Relaxed point defects in Li10ZnGeSi4Te4Se12 (C2)

Each is one defect in a periodic cell, named by the atoms that it adds and removes. Nearby atoms may have rearranged, and its site needn't be the most stable one. Unless it was free, the lattice is the bulk crystal's, which may come from another functional.

Te in place of one Ge atom (Ge2Li30Se36Si12Te13Zn3, charge +1, atomic moments summing to 0.6 μB), relaxed in r2SCAN+rVV10:
96
Lattice="6.4055 -8.8722 0.0116 6.4055 8.8722 0.0116 -2.8216 0 20.2806" pbc="T T T"
Te 6.472 -3.064 0.048
Se 1.837 -1.46 0.629
Se 8.271 1.461 0.65
Se 8.421 -4.533 0.666
Li 3.449 0.321 1.198
Li 10.144 -2.777 1.322
Li 10.034 3.089 1.414
Te 5.763 -7.461 1.994
Te 5.765 4.337 1.996
Te 5.527 -1.31 2.305
Li 7.856 6.081 2.698
Li 7.884 -5.819 2.811
Li 7.876 0.192 2.765
Se 9.75 -1.396 3.322
Se 3.303 -4.333 3.397
Se 3.428 1.47 3.411
Si 11.552 -0.219 3.919
Si 5.209 2.734 3.947
Si 5.052 -3.117 4.048
Se 6.963 -4.192 4.481
Se 0.574 -1.345 4.487
Se 7.073 1.687 4.574
Li 8.828 -2.672 5.243
Li 2.368 0.213 5.33
Li 8.873 3.248 5.358
Te 10.945 1.393 5.823
Te 4.501 4.354 5.802
Te 4.46 -1.553 5.962
Li 6.543 -5.642 6.444
Li 6.554 0.218 6.482
Li 6.527 6.123 6.471
Se 8.399 -1.257 7.23
Se 1.945 1.725 7.253
Se 8.347 4.662 7.324
Si 10.223 -0.103 7.799
Si 3.796 2.86 7.787
Si 3.764 -3.065 7.898
Se 5.577 1.548 8.331
Se 5.6 7.463 8.337
Se 5.572 -4.379 8.354
Li 7.61 -2.963 8.891
Li 1.198 0.011 8.941
Li 7.593 2.943 8.972
Se 9.58 1.404 9.395
Se 3.179 4.384 9.376
Se 3.147 -1.541 9.487
Zn 4.995 -5.99 10.149
Zn 4.994 -0.052 10.148
Zn 5.001 5.863 10.15
Se 6.832 -1.548 10.831
Se 0.411 1.405 10.906
Se 6.818 4.376 10.912
Li 2.393 2.956 11.32
Li 2.375 -2.966 11.421
Li 8.796 -0.004 11.35
Se 4.409 -4.384 11.95
Se 4.407 1.554 11.951
Se 4.402 7.459 11.963
Si 6.217 -3.075 12.42
Si -0.22 -0.106 12.506
Si 6.194 2.857 12.504
Se 8.025 1.691 13.036
Se 1.635 4.652 12.994
Se 1.606 -1.257 13.079
Li 3.455 -5.71 13.823
Li 3.457 0.222 13.807
Li 3.452 6.128 13.828
Te 5.511 -1.569 14.366
Te -0.927 1.392 14.489
Te 5.485 4.36 14.481
Li 1.172 -2.709 15.046
Li 7.592 0.242 15.015
Li 1.183 3.219 14.989
Se 3.012 -4.277 15.782
Se 9.392 -1.339 15.808
Se 3.015 1.649 15.765
Si 4.895 -3.173 16.238
Si -1.576 -0.232 16.373
Si 4.861 2.748 16.375
Se 6.663 -4.345 16.92
Se 6.668 1.557 16.93
Se 0.223 -1.421 16.96
Li 2.035 0.209 17.527
Li 2.138 -5.769 17.558
Li 2.129 6.071 17.607
Te 4.338 -1.373 17.963
Te 4.215 -7.474 18.303
Te 4.26 4.359 18.314
Li -0.048 3.083 18.887
Li -0.104 -2.745 19.009
Li 6.39 0.229 19.003
Se 1.729 1.488 19.633
Se 1.663 -4.459 19.682
Se 8.082 -1.464 19.667
Ge 3.6 2.701 20.284
Ge 3.548 8.615 20.281

Li in place of one Se atom (Ge3Li31Se35Si12Te12Zn3, charge +1), loosely relaxed in r2SCAN+rVV10:
96
Lattice="6.4055 -8.8722 0.0116 6.4055 8.8722 0.0116 -2.8216 0 20.2806" pbc="T T T"
Ge 6.793 -3.704 0.093
Se 1.881 -1.465 0.612
Se 8.215 1.538 0.655
Li 2.84 2.749 1.081
Li 9.955 -2.538 1.234
Li 10.026 3.182 1.245
Li 3.889 -0.136 1.319
Te 5.785 -7.363 1.947
Te 5.986 -1.715 1.933
Te 5.565 4.431 1.93
Li 7.847 0.182 2.724
Li 7.855 6.094 2.697
Se 3.372 -4.345 3.321
Se 3.415 1.463 3.265
Se 9.789 -1.332 3.362
Si 5.245 -3.23 3.82
Si 11.581 -0.112 3.888
Si 5.143 2.786 3.885
Li 1.13 2.064 4.146
Se 7.111 -4.364 4.37
Se 0.657 -1.173 4.456
Se 7.014 1.743 4.474
Li 8.78 -2.665 5.238
Li 2.703 0.085 5.33
Li 8.838 3.304 5.273
Te 4.502 4.419 5.749
Te 4.701 -1.641 5.795
Te 10.931 1.478 5.809
Li 6.555 6.233 6.409
Li 6.513 -5.484 6.514
Li 6.561 0.34 6.459
Se 1.95 1.765 7.048
Se 8.377 -1.173 7.207
Se 8.363 4.736 7.243
Si 3.763 2.934 7.72
Si 3.796 -2.998 7.796
Si 10.207 -0.034 7.794
Se 5.522 1.619 8.318
Se 5.57 7.505 8.314
Se 5.567 -4.295 8.413
Li 1.143 0.127 8.843
Li 7.56 -2.814 8.944
Li 7.549 3.047 8.943
Se 3.117 -1.44 9.335
Se 3.099 4.424 9.323
Se 9.548 1.488 9.374
Zn 4.924 5.92 10.14
Zn 4.947 -5.914 10.198
Zn 4.909 0.043 10.163
Se 6.733 -1.429 10.901
Se 0.376 1.47 10.884
Se 6.727 4.432 10.916
Li 2.316 -2.868 11.303
Li 8.731 0.097 11.35
Li 2.334 3.041 11.322
Se 4.339 7.54 11.946
Se 4.321 -4.285 11.967
Se 4.306 1.605 12.006
Si 6.106 -2.957 12.495
Si -0.253 -0.055 12.482
Si 6.108 2.914 12.521
Se 7.974 -4.094 12.967
Se 1.56 -1.225 13.049
Se 7.956 1.778 13.054
Li 3.386 -5.613 13.846
Li 3.386 6.232 13.829
Li 3.343 0.285 13.928
Te 5.425 -7.414 14.471
Te 5.414 -1.517 14.518
Te 5.354 4.387 14.507
Li 1.147 3.366 14.937
Li 7.523 0.295 15.022
Li 1.126 -2.685 15.062
Se 2.976 -4.254 15.843
Se 9.371 -1.26 15.832
Se 2.814 1.676 15.952
Si 4.826 -3.145 16.438
Si -1.596 -0.15 16.387
Si 4.727 2.787 16.426
Se 6.529 1.579 16.924
Se 6.673 -4.3 16.972
Se 0.225 -1.313 16.974
Li 1.995 -5.718 17.629
Li 0.543 2.231 17.635
Li 2.086 6.151 17.629
Li 2.293 -0.05 17.775
Te 4.238 -7.356 18.309
Te 4.201 4.432 18.344
Te 4.345 -1.687 18.464
Li 0.031 -2.783 19.004
Li 6.26 0.259 18.984
Se 8.106 -1.307 19.644
Se 1.794 -4.408 19.699
Se 1.618 1.517 19.759
Ge 3.55 2.76 20.285
Ge 3.635 8.684 20.277

Li in place of one Se atom (Ge3Li31Se35Si12Te12Zn3, charge +3), loosely relaxed in r2SCAN+rVV10:
96
Lattice="6.4055 -8.8722 0.0116 6.4055 8.8722 0.0116 -2.8216 0 20.2806" pbc="T T T"
Ge 6.389 2.714 0.014
Se 1.788 -1.482 0.642
Se 8.193 1.436 0.648
Li 3.482 0.274 1.179
Li 9.916 3.113 1.355
Li 5.014 6.834 1.734
Te 5.67 -7.422 1.92
Te 5.613 -1.477 2.014
Te 5.653 4.254 2.008
Li 7.86 0.158 2.743
Li 7.851 6 2.734
Li 7.833 -6.147 3.083
Se 9.723 -1.377 3.342
Se 3.282 -4.426 3.389
Se 3.441 1.325 3.413
Si 5.045 -3.206 3.955
Si 11.469 -0.129 3.977
Si 5.148 2.651 3.994
Se 7.014 -4.186 4.339
Se 0.512 -1.294 4.404
Se 7.034 1.615 4.542
Li 8.836 -2.671 5.294
Li 2.372 0.156 5.378
Li 8.797 3.203 5.398
Te 4.489 4.318 5.796
Te 4.501 -1.602 5.853
Te 10.938 1.462 5.88
Li 6.594 -5.548 6.421
Li 6.521 6.159 6.429
Li 6.529 0.22 6.521
Se 1.928 1.752 7.234
Se 8.386 -1.235 7.262
Se 8.328 4.691 7.316
Si 10.208 -0.085 7.844
Si 3.773 2.872 7.822
Si 3.771 -3.061 7.861
Se 5.586 -4.346 8.348
Se 5.596 7.477 8.327
Se 5.563 1.573 8.361
Li 1.173 0.051 8.93
Li 7.582 -2.895 8.982
Li 7.572 2.99 9.005
Se 3.148 -1.492 9.404
Se 9.572 1.447 9.416
Se 3.155 4.416 9.386
Zn 4.981 5.896 10.149
Zn 4.998 -5.96 10.15
Zn 4.949 -0.003 10.179
Se 6.779 -1.466 10.935
Se 0.426 1.454 10.912
Se 6.775 4.407 10.965
Li 2.395 3.004 11.343
Li 2.357 -2.905 11.362
Li 8.775 0.057 11.382
Se 4.381 -4.334 11.95
Se 4.357 1.565 12.03
Se 4.393 7.526 11.963
Si 6.165 -3.03 12.472
Si -0.21 -0.069 12.482
Si 6.154 2.87 12.53
Se 1.628 4.742 12.993
Se 1.581 -1.244 13.095
Se 7.992 1.734 13.089
Li 3.383 -5.61 13.812
Li 3.471 6.189 13.81
Li 3.395 0.228 13.895
Te 5.45 -7.373 14.472
Te 5.457 -1.586 14.531
Te 5.414 4.344 14.551
Li 7.533 0.268 15.018
Li 1.202 3.374 14.95
Li 1.083 -2.624 15.102
Se 2.936 -4.253 15.847
Se 9.416 -1.25 15.78
Se 2.837 1.623 15.891
Si 4.811 -3.209 16.382
Si -1.601 -0.09 16.356
Si 4.73 2.735 16.404
Se 0.256 -1.182 17.013
Se 6.482 1.46 16.967
Se 6.635 -4.358 17.093
Li 0.527 1.944 17.252
Li 1.97 -5.827 17.49
Li 2.121 6.182 17.491
Li 2.319 0.088 17.83
Te 4.192 -7.346 18.324
Te 4.178 4.379 18.321
Te 4.4 -1.612 18.438
Li -0.233 -2.687 18.921
Li 6.466 0.278 19.105
Se 1.539 -4.457 19.626
Se 1.523 1.737 19.641
Li 0.978 4.336 19.592
Se 8.101 -1.499 19.664
Ge 2.993 -2.84 20.176
Ge 3.58 8.676 20.217

Li in place of one Se atom (Ge3Li31Se35Si12Te12Zn3, charge -1), relaxed in r2SCAN+rVV10:
96
Lattice="6.4055 -8.8722 0.0116 6.4055 8.8722 0.0116 -2.8216 0 20.2806" pbc="T T T"
Ge 6.339 2.73 0.04
Ge 6.592 -3.666 0.089
Se 1.446 -1.459 0.598
Se 8.145 1.418 0.616
Li 3.436 0.023 1.139
Li 9.917 3.108 1.316
Li 5.305 7.016 1.806
Te 5.689 -1.658 1.854
Te 5.727 4.307 2.078
Te 5.541 -7.44 2.152
Li 7.789 0.003 2.67
Li 7.96 6.126 2.715
Li 7.777 -5.976 2.778
Se 3.358 1.435 3.29
Se 3.295 -4.382 3.408
Se 9.777 -1.425 3.431
Si 5.126 -3.17 3.815
Si 5.138 2.637 3.914
Si 11.463 -0.11 4.072
Se 7.02 -4.244 4.402
Se 0.511 -1.301 4.534
Se 6.991 1.546 4.521
Li 2.408 0.205 5.234
Li 8.801 -2.685 5.312
Li 8.758 3.19 5.318
Te 4.513 -1.599 5.796
Te 4.491 4.297 5.793
Te 10.87 1.433 6.019
Li 6.558 -5.636 6.399
Li 6.505 0.184 6.505
Li 6.499 6.107 6.465
Se 1.956 1.703 7.198
Se 8.354 -1.255 7.335
Se 8.343 4.653 7.32
Si 3.789 -3.051 7.784
Si 3.784 2.851 7.783
Si 10.173 -0.094 7.928
Se 5.582 -4.367 8.324
Se 5.572 1.555 8.365
Se 5.554 7.422 8.378
Li 1.189 -0.025 8.842
Li 7.58 -2.953 8.997
Li 7.599 2.951 9.021
Se 3.157 -1.536 9.394
Se 3.152 4.354 9.397
Se 9.547 1.396 9.563
Zn 5.006 -5.962 10.148
Zn 4.936 -0.005 10.184
Zn 4.967 5.837 10.196
Se 0.445 1.404 10.785
Se 6.771 -1.48 10.899
Se 6.779 4.35 10.983
Li 2.383 -2.978 11.34
Li 2.354 2.974 11.361
Li 8.759 -0.012 11.508
Se 4.412 -4.36 11.967
Se 4.342 1.554 12.047
Se 4.407 7.452 11.998
Si -0.181 -0.088 12.423
Si 6.151 -2.982 12.512
Si 6.139 2.858 12.601
Se 8.049 -4.083 12.975
Se 1.634 -1.266 12.995
Se 7.973 1.708 13.16
Li 3.493 -5.725 13.847
Li 3.451 6.219 13.947
Li 3.338 0.26 13.951
Te -0.835 1.4 14.377
Te 5.432 -1.495 14.49
Te 5.405 4.339 14.582
Li 1.191 3.404 14.928
Li 1.152 -2.64 15.055
Li 7.524 0.289 15.163
Se 2.979 -4.249 15.722
Se 9.429 -1.194 15.885
Se 2.839 1.671 15.958
Si 4.76 -3.09 16.41
Si -1.5 -0.072 16.393
Si 4.758 2.756 16.528
Se 6.728 -4.094 16.937
Se 0.226 -1.385 16.983
Se 6.532 1.526 17.076
Li 0.707 2.385 17.396
Li 2.116 -5.754 17.584
Li 8.51 -2.503 17.752
Li 2.079 0.06 17.881
Te 4.564 -7.096 17.975
Te 4.086 -1.674 18.389
Te 4.181 4.438 18.372
Li 6.164 -0.052 19.053
Li -0.07 -2.736 19.159
Se 1.651 -4.513 19.679
Li 6.934 -4.288 19.671
Se 1.414 1.84 19.722
Se 7.677 -1.828 19.947
Ge 9.555 -0.08 20.036

Li in place of one Se atom (Ge3Li31Se35Si12Te12Zn3, charge +2, atomic moments summing to 0.6 μB), relaxed in r2SCAN+rVV10:
96
Lattice="6.4055 -8.8722 0.0116 6.4055 8.8722 0.0116 -2.8216 0 20.2806" pbc="T T T"
Se 1.862 -1.5 0.617
Se 8.204 1.522 0.653
Li 10.154 -2.452 1.307
Li 3.79 -0.078 1.281
Li 3.1 2.835 1.267
Li 10.029 3.132 1.296
Te 5.817 -7.372 1.954
Te 5.918 -1.63 1.977
Te 5.591 4.398 1.954
Li 7.913 0.21 2.744
Li 7.85 6.116 2.73
Se 3.353 -4.34 3.315
Se 3.452 1.417 3.335
Se 9.802 -1.328 3.412
Si 5.222 -3.253 3.849
Si 11.593 -0.096 3.918
Si 5.173 2.76 3.933
Se 7.124 -4.375 4.269
Li 1.146 1.985 4.267
Se 0.671 -1.159 4.478
Se 7.054 1.728 4.496
Li 8.777 -2.698 5.265
Li 8.868 3.297 5.292
Li 2.723 0.047 5.413
Te 4.553 -7.378 5.817
Te 4.737 -1.666 5.814
Te 4.519 4.409 5.764
Li 6.567 6.235 6.428
Li 6.547 -5.425 6.489
Li 6.59 0.341 6.481
Se 1.94 1.783 7.049
Se 8.393 -1.178 7.211
Se 8.373 4.73 7.245
Si 3.766 2.931 7.736
Si 3.806 -3.019 7.816
Si 10.219 -0.041 7.807
Se 5.519 1.607 8.318
Se 5.576 7.497 8.328
Se 5.581 -4.309 8.419
Li 1.14 0.128 8.843
Li 7.567 -2.815 8.948
Li 7.545 3.041 8.942
Se 3.122 -1.442 9.324
Se 3.095 4.419 9.329
Se 9.549 1.485 9.372
Zn 4.92 5.907 10.147
Zn 4.952 -5.931 10.198
Zn 4.914 0.03 10.165
Se 6.74 -1.434 10.897
Se 0.379 1.462 10.885
Se 6.724 4.421 10.917
Li 2.31 -2.874 11.287
Li 8.737 0.094 11.343
Li 2.339 3.025 11.318
Se 4.334 7.534 11.945
Se 4.315 -4.293 11.954
Se 4.308 1.589 12.003
Si 6.109 -2.979 12.465
Si -0.257 -0.064 12.472
Si 6.108 2.898 12.514
Se 7.971 -4.111 12.962
Se 1.552 -1.237 13.038
Se 7.956 1.765 13.05
Li 3.375 -5.616 13.831
Li 3.385 6.216 13.813
Li 3.328 0.268 13.909
Te 5.418 -7.415 14.467
Te 5.411 -1.533 14.486
Te 5.347 4.367 14.507
Li 1.145 3.371 14.935
Li 1.095 -2.683 15.035
Li 7.533 0.265 14.996
Se 2.945 -4.244 15.832
Se 9.376 -1.279 15.825
Se 2.808 1.651 15.942
Si 4.822 -3.172 16.368
Si -1.61 -0.142 16.373
Si 4.723 2.762 16.411
Se 0.231 -1.287 16.948
Se 6.518 1.537 16.907
Se 6.637 -4.316 16.999
Li 0.543 2.159 17.517
Li 2.01 -5.776 17.561
Li 2.076 6.132 17.6
Li 2.252 -0.014 17.796
Te 4.247 -7.358 18.316
Te 4.19 4.413 18.323
Te 4.372 -1.61 18.386
Li -0.096 -2.721 18.937
Li 6.346 0.312 19.018
Se 1.626 -4.426 19.637
Se 8.129 -1.319 19.62
Se 1.586 1.564 19.746
Ge 3.572 -3.327 20.243
Ge 3.55 2.757 20.271
Ge 3.644 8.686 20.273

Li in place of one Se atom (Ge3Li31Se35Si12Te12Zn3, charge -2, atomic moments summing to 0.6 μB), relaxed in r2SCAN+rVV10:
96
Lattice="6.4055 -8.8722 0.0116 6.4055 8.8722 0.0116 -2.8216 0 20.2806" pbc="T T T"
Ge 6.402 2.912 0.028
Ge 6.676 -3.636 0.109
Se 1.732 -1.537 0.593
Se 8.159 1.423 0.583
Li 3.545 0.118 1.129
Li 9.949 3.067 1.303
Li 10.191 -2.649 1.796
Te 5.783 -1.601 1.873
Te 5.598 -7.48 2.144
Te 5.74 4.434 2.287
Li 7.766 0.204 2.695
Li 7.773 -6.002 2.84
Li 7.88 6.223 2.756
Se 3.311 -4.308 3.341
Se 3.389 1.492 3.335
Se 9.628 -1.239 3.659
Si 5.146 -3.128 3.79
Si 5.131 2.74 3.996
Si 11.515 -0.096 4.07
Se 7.034 -4.216 4.404
Se 0.542 -1.252 4.622
Se 6.975 1.626 4.607
Li 8.817 3.234 5.24
Li 2.424 0.277 5.27
Li 8.761 -2.684 5.446
Te 4.526 -1.564 5.785
Te 4.451 4.336 5.907
Te 10.897 1.474 6.014
Li 6.563 -5.608 6.404
Li 6.497 0.21 6.526
Li 6.488 6.118 6.493
Se 1.935 1.738 7.257
Se 8.374 4.667 7.259
Se 8.328 -1.201 7.424
Si 3.801 -3.028 7.759
Si 10.177 -0.042 7.925
Si 3.757 2.885 7.866
Se 5.601 -4.327 8.324
Se 5.547 1.559 8.389
Se 5.543 7.456 8.386
Li 1.179 -0.013 8.862
Li 7.609 2.954 8.928
Li 7.594 -2.942 9.049
Se 3.15 -1.534 9.382
Se 3.133 4.369 9.505
Se 9.565 1.453 9.56
Zn 5.022 -5.92 10.149
Zn 4.931 -0.02 10.184
Zn 4.971 5.868 10.198
Se 0.441 1.423 10.808
Se 6.768 -1.481 10.926
Se 6.806 4.36 10.877
Li 2.372 -2.965 11.328
Li 2.358 2.949 11.424
Li 8.777 -0.012 11.456
Se 4.408 -4.339 11.971
Se 4.369 1.544 12.032
Se 4.415 7.472 12.001
Si -0.186 -0.064 12.449
Si 6.156 -2.982 12.538
Si 6.177 2.873 12.513
Se 8.046 -4.094 13.001
Se 1.634 -1.249 12.993
Se 8.003 1.712 13.082
Li 3.471 -5.704 13.835
Li 3.378 0.248 13.947
Li 3.491 6.176 13.922
Te -0.881 1.428 14.391
Te 5.447 -1.51 14.514
Te 5.451 4.313 14.486
Li 1.223 3.314 14.907
Li 1.124 -2.621 15.053
Li 7.567 0.321 15.114
Se 2.941 -4.244 15.717
Se 9.432 -1.212 15.81
Se 2.882 1.652 15.931
Si 4.757 -3.138 16.404
Si -1.537 -0.069 16.407
Si 4.802 2.766 16.454
Se 6.679 -4.247 16.864
Se 0.294 -1.256 16.953
Se 6.554 1.503 17.023
Li 0.548 2.187 17.379
Li 2.072 -5.75 17.576
Li 2.125 6.202 17.581
Li 2.2 0.129 17.937
Te 4.371 -7.202 18.06
Te 4.304 4.519 18.137
Te 4.153 -1.689 18.378
Li 0.062 -2.775 19.052
Li 6.28 -0.078 19.076
Li 0.572 4.365 19.462
Se 1.756 -4.532 19.708
Se 1.464 1.872 19.701
Se 7.732 -2.044 19.819
Ge 9.711 -0.348 20.179

Li in place of one Te atom (Ge3Li31Se36Si12Te11Zn3, charge +1), loosely relaxed in r2SCAN+rVV10:
96
Lattice="6.4055 -8.8722 0.0116 6.4055 8.8722 0.0116 -2.8216 0 20.2806" pbc="T T T"
Ge 6.3 8.574 0.485
Se 8.409 1.715 0.649
Se 8.012 -4.659 0.719
Se 1.849 -1.699 0.758
Li 8.944 4.249 0.898
Li 9.977 -2.999 1.106
Li 3.584 0.041 1.293
Li 5.575 -5.618 1.597
Te 5.828 -1.499 1.986
Te 5.781 4.337 2.004
Li 8.014 0.207 2.593
Li 8.045 5.938 2.91
Li 2.443 3.892 3.043
Se 3.66 -4.588 3.203
Se 9.8 -1.52 3.186
Se 3.354 1.56 3.288
Si 11.603 -0.366 3.787
Si 5.257 -3.142 3.888
Si 5.21 2.657 3.884
Se 0.672 -1.316 4.453
Se 7.051 1.55 4.471
Se 7.056 -4.27 4.573
Li 2.439 0.331 5.246
Li 8.894 3.148 5.176
Li 8.885 -2.664 5.284
Te 10.947 1.288 5.663
Te 4.493 -1.584 5.765
Te 4.553 4.294 5.779
Li 6.503 -5.767 6.455
Li 6.542 0.192 6.46
Li 6.54 6.124 6.456
Se 8.398 4.621 7.139
Se 8.387 -1.281 7.244
Se 1.966 1.689 7.26
Si 3.799 -3.089 7.759
Si 10.234 -0.132 7.753
Si 3.8 2.842 7.805
Se 5.588 -4.387 8.308
Se 5.589 1.528 8.323
Se 5.613 7.451 8.321
Li 7.591 -2.969 8.945
Li 7.593 2.984 8.898
Li 1.193 0.016 8.982
Se 3.166 -1.574 9.349
Se 9.606 1.431 9.298
Se 3.182 4.377 9.379
Zn 4.993 -5.966 10.163
Zn 4.983 -0.078 10.155
Zn 4.998 5.869 10.172
Se 6.798 -1.569 10.91
Se 0.382 1.416 10.94
Se 6.808 4.356 10.894
Li 2.367 -2.954 11.347
Li 8.782 0.017 11.294
Li 2.375 2.964 11.359
Se 4.367 -4.385 11.975
Se 4.381 1.521 11.96
Se 4.366 7.464 11.968
Si 6.171 -3.088 12.517
Si -0.252 -0.104 12.545
Si 6.18 2.828 12.496
Se 1.591 -1.27 13.041
Se 8.019 1.673 13.025
Se 1.59 4.627 13.068
Li 3.432 -5.717 13.879
Li 3.434 0.195 13.852
Li 3.432 6.117 13.85
Te 5.457 -1.615 14.511
Te 5.472 4.314 14.484
Te -0.968 1.352 14.561
Li 1.183 -2.757 15.013
Li 7.581 0.224 15.038
Li 1.142 3.185 15.08
Se 9.37 -1.376 15.849
Se 2.988 1.607 15.822
Se 2.979 -4.326 15.883
Si 4.841 -3.225 16.424
Si 4.846 2.704 16.399
Si -1.606 -0.283 16.484
Se 0.244 -1.467 16.928
Se 6.627 -4.405 17.044
Se 6.635 1.501 16.977
Li 2.064 0.136 17.604
Li 2.203 -5.915 17.666
Li 2.059 6.085 17.658
Te 4.264 -1.533 18.323
Te 4.198 4.356 18.299
Te 4.236 -7.657 18.518
Li -0.074 -2.771 18.953
Li -0.148 3.015 19.024
Li 6.388 0.204 19.099
Se 1.729 -4.479 19.705
Se 1.7 1.432 19.709
Se 8.101 -1.484 19.763
Ge 3.558 -3.135 20.261
Ge 3.572 2.67 20.258

Li in place of one Te atom (Ge3Li31Se36Si12Te11Zn3, charge +3), loosely relaxed in r2SCAN+rVV10:
96
Lattice="6.4055 -8.8722 0.0116 6.4055 8.8722 0.0116 -2.8216 0 20.2806" pbc="T T T"
Ge 6.515 -3.096 0.039
Se 2.015 -1.627 0.533
Se 8.44 1.631 0.668
Se 8.29 -4.427 0.785
Li 9.074 4.088 0.857
Li 10.221 -2.842 1.255
Li 3.674 0.212 1.252
Li 5.74 -5.292 2.018
Te 5.785 -1.457 2.001
Te 5.799 4.29 1.979
Li 7.923 0.257 2.674
Li 7.788 6.052 2.733
Se 3.378 -4.373 3.225
Li 2.483 3.978 3.159
Se 3.304 1.585 3.289
Se 9.684 -1.494 3.388
Si 5.086 -3.067 3.896
Si 5.165 2.664 3.913
Se 6.792 -4.444 4.41
Se 0.569 -1.129 4.377
Si 11.304 -0.513 4.458
Se 6.993 1.567 4.533
Li 8.744 3.256 5.163
Li 2.483 0.364 5.297
Li 8.591 -2.814 5.408
Te 4.467 -1.565 5.832
Te 4.476 4.312 5.769
Te 10.767 1.35 5.965
Li 6.528 6.15 6.421
Li 6.471 -5.739 6.504
Li 6.511 0.208 6.522
Se 1.914 1.705 7.247
Se 8.326 4.627 7.185
Se 8.269 -1.316 7.353
Si 3.737 -3.1 7.809
Si 3.752 2.833 7.827
Si 10.08 -0.176 7.982
Se 5.502 -4.427 8.343
Se 5.528 1.521 8.346
Se 5.516 7.413 8.324
Li 1.144 -0.036 8.902
Li 7.542 2.947 8.919
Li 7.506 -3.033 9.042
Se 3.117 -1.573 9.373
Se 3.136 4.357 9.393
Se 9.473 1.373 9.518
Zn 4.928 -6.008 10.212
Zn 4.938 -0.085 10.191
Zn 4.978 5.795 10.179
Se 0.378 1.39 10.823
Se 6.747 -1.579 10.943
Se 6.803 4.328 10.891
Li 2.366 -3.011 11.329
Li 2.354 2.914 11.351
Li 8.734 -0.087 11.458
Se 4.349 -4.418 12.019
Se 4.37 1.516 11.986
Se 4.398 7.411 11.958
Si -0.204 -0.147 12.414
Si 6.152 -3.117 12.529
Si 6.175 2.812 12.493
Se 1.651 -1.259 12.955
Se 1.594 4.616 13.033
Se 8.014 1.679 13.059
Li 3.431 6.085 13.829
Li 3.398 -5.716 13.922
Li 3.459 0.183 13.868
Te -0.896 1.363 14.378
Te 5.477 -1.637 14.534
Te 5.485 4.335 14.461
Li 1.241 -2.779 14.884
Li 7.598 0.188 15.004
Li 1.19 3.18 15.022
Se 9.449 -1.361 15.832
Se 3.02 1.635 15.813
Se 2.973 -4.311 15.927
Si -1.446 -0.299 16.208
Si 4.89 2.715 16.345
Si 4.86 -3.236 16.426
Se 0.34 -1.482 16.825
Se 6.682 1.513 16.918
Se 6.617 -4.485 17.016
Li 2.159 0.11 17.544
Li 2.099 5.976 17.562
Li 2.164 -5.883 17.658
Te 4.451 -7.517 18.199
Te 4.329 -1.532 18.334
Te 4.323 4.347 18.311
Li 0.269 -2.979 18.787
Li 6.37 0.307 19.001
Li 0.045 3.171 19.151
Se 1.777 1.44 19.624
Se 8.175 -1.36 19.687
Ge 3.897 8.243 19.693
Se 1.975 -4.626 19.86
Ge 3.644 2.644 20.234

Li in place of one Te atom (Ge3Li31Se36Si12Te11Zn3, charge -1), relaxed in r2SCAN+rVV10:
96
Lattice="6.4055 -8.8722 0.0116 6.4055 8.8722 0.0116 -2.8216 0 20.2806" pbc="T T T"
Ge 6.476 2.734 0.044
Ge 6.501 -3.353 0.084
Ge 0.15 -0.145 0.36
Se 2.038 -1.792 0.527
Se 8.428 -4.498 0.649
Se 8.451 1.659 0.706
Li 8.931 4.459 0.925
Li 3.674 -0.038 1.231
Li 10.072 -2.682 1.307
Li 4.463 -6.511 1.867
Te 5.835 -1.637 1.992
Te 5.828 4.427 2.007
Li 7.958 0.125 2.66
Li 8.107 -5.67 2.787
Li 1.618 -2.597 2.833
Se 3.418 -4.492 3.329
Se 3.451 1.486 3.262
Se 9.753 -1.416 3.39
Si 11.406 0.189 3.601
Si 5.191 -3.23 3.902
Si 5.212 2.73 3.861
Se 0.491 -0.998 4.277
Se 7.048 1.62 4.472
Se 6.997 -4.352 4.573
Li 2.383 0.308 5.171
Li 8.803 -2.656 5.284
Li 8.806 3.213 5.345
Te 4.479 -1.592 5.756
Te 4.534 4.341 5.766
Te 10.796 1.4 5.916
Li 6.505 6.373 6.222
Li 6.533 0.193 6.413
Li 6.418 -5.777 6.515
Se 1.977 1.706 7.192
Se 8.261 4.78 7.222
Se 8.306 -1.277 7.331
Si 3.749 -3.034 7.768
Si 10.138 -0.074 7.836
Si 3.81 2.856 7.751
Se 5.591 1.532 8.302
Se 5.539 7.446 8.29
Se 5.512 -4.361 8.353
Li 1.148 0.003 8.857
Li 7.604 2.982 8.881
Li 7.565 -2.992 8.977
Se 3.154 -1.504 9.366
Se 3.176 4.352 9.371
Se 9.496 1.396 9.505
Zn 4.994 -0.049 10.139
Zn 5.006 5.848 10.105
Zn 4.919 -5.977 10.167
Se 0.383 1.41 10.824
Se 6.787 -1.565 10.938
Se 6.813 4.328 10.904
Li 2.381 -2.97 11.284
Li 2.367 2.94 11.324
Li 8.778 -0.042 11.44
Se 4.361 -4.382 12.012
Se 4.392 1.528 11.972
Se 4.419 7.415 11.951
Si -0.205 -0.111 12.445
Si 6.163 -3.079 12.543
Si 6.192 2.824 12.525
Se 1.654 -1.255 12.949
Se 1.597 4.623 13.036
Se 8.008 1.66 13.118
Li 3.471 6.075 13.833
Li 3.467 -5.751 13.909
Li 3.456 0.199 13.86
Te -0.883 1.332 14.444
Te 5.464 -1.603 14.541
Te 5.505 4.302 14.511
Li 1.277 -2.781 14.914
Li 7.619 0.187 15.128
Li 1.185 3.177 15.054
Se 9.474 -1.401 15.81
Se 3.023 1.601 15.84
Se 3.022 -4.35 15.903
Si -1.481 -0.283 16.381
Si 4.882 2.691 16.445
Si 4.874 -3.223 16.466
Se 0.361 -1.495 16.814
Se 6.736 -4.332 16.977
Se 6.656 1.474 17.042
Li 2.113 0.122 17.637
Li 2.287 -5.975 17.694
Li 2.135 6.176 17.724
Te 4.438 -7.611 18.289
Te 4.303 4.378 18.314
Te 4.225 -1.632 18.404
Li 0.252 -2.923 18.844
Li 0.001 3.053 18.94
Li 6.401 0.104 19.155
Se 1.812 1.469 19.723
Se 8.262 -1.401 19.779
Se 1.883 -4.786 19.912
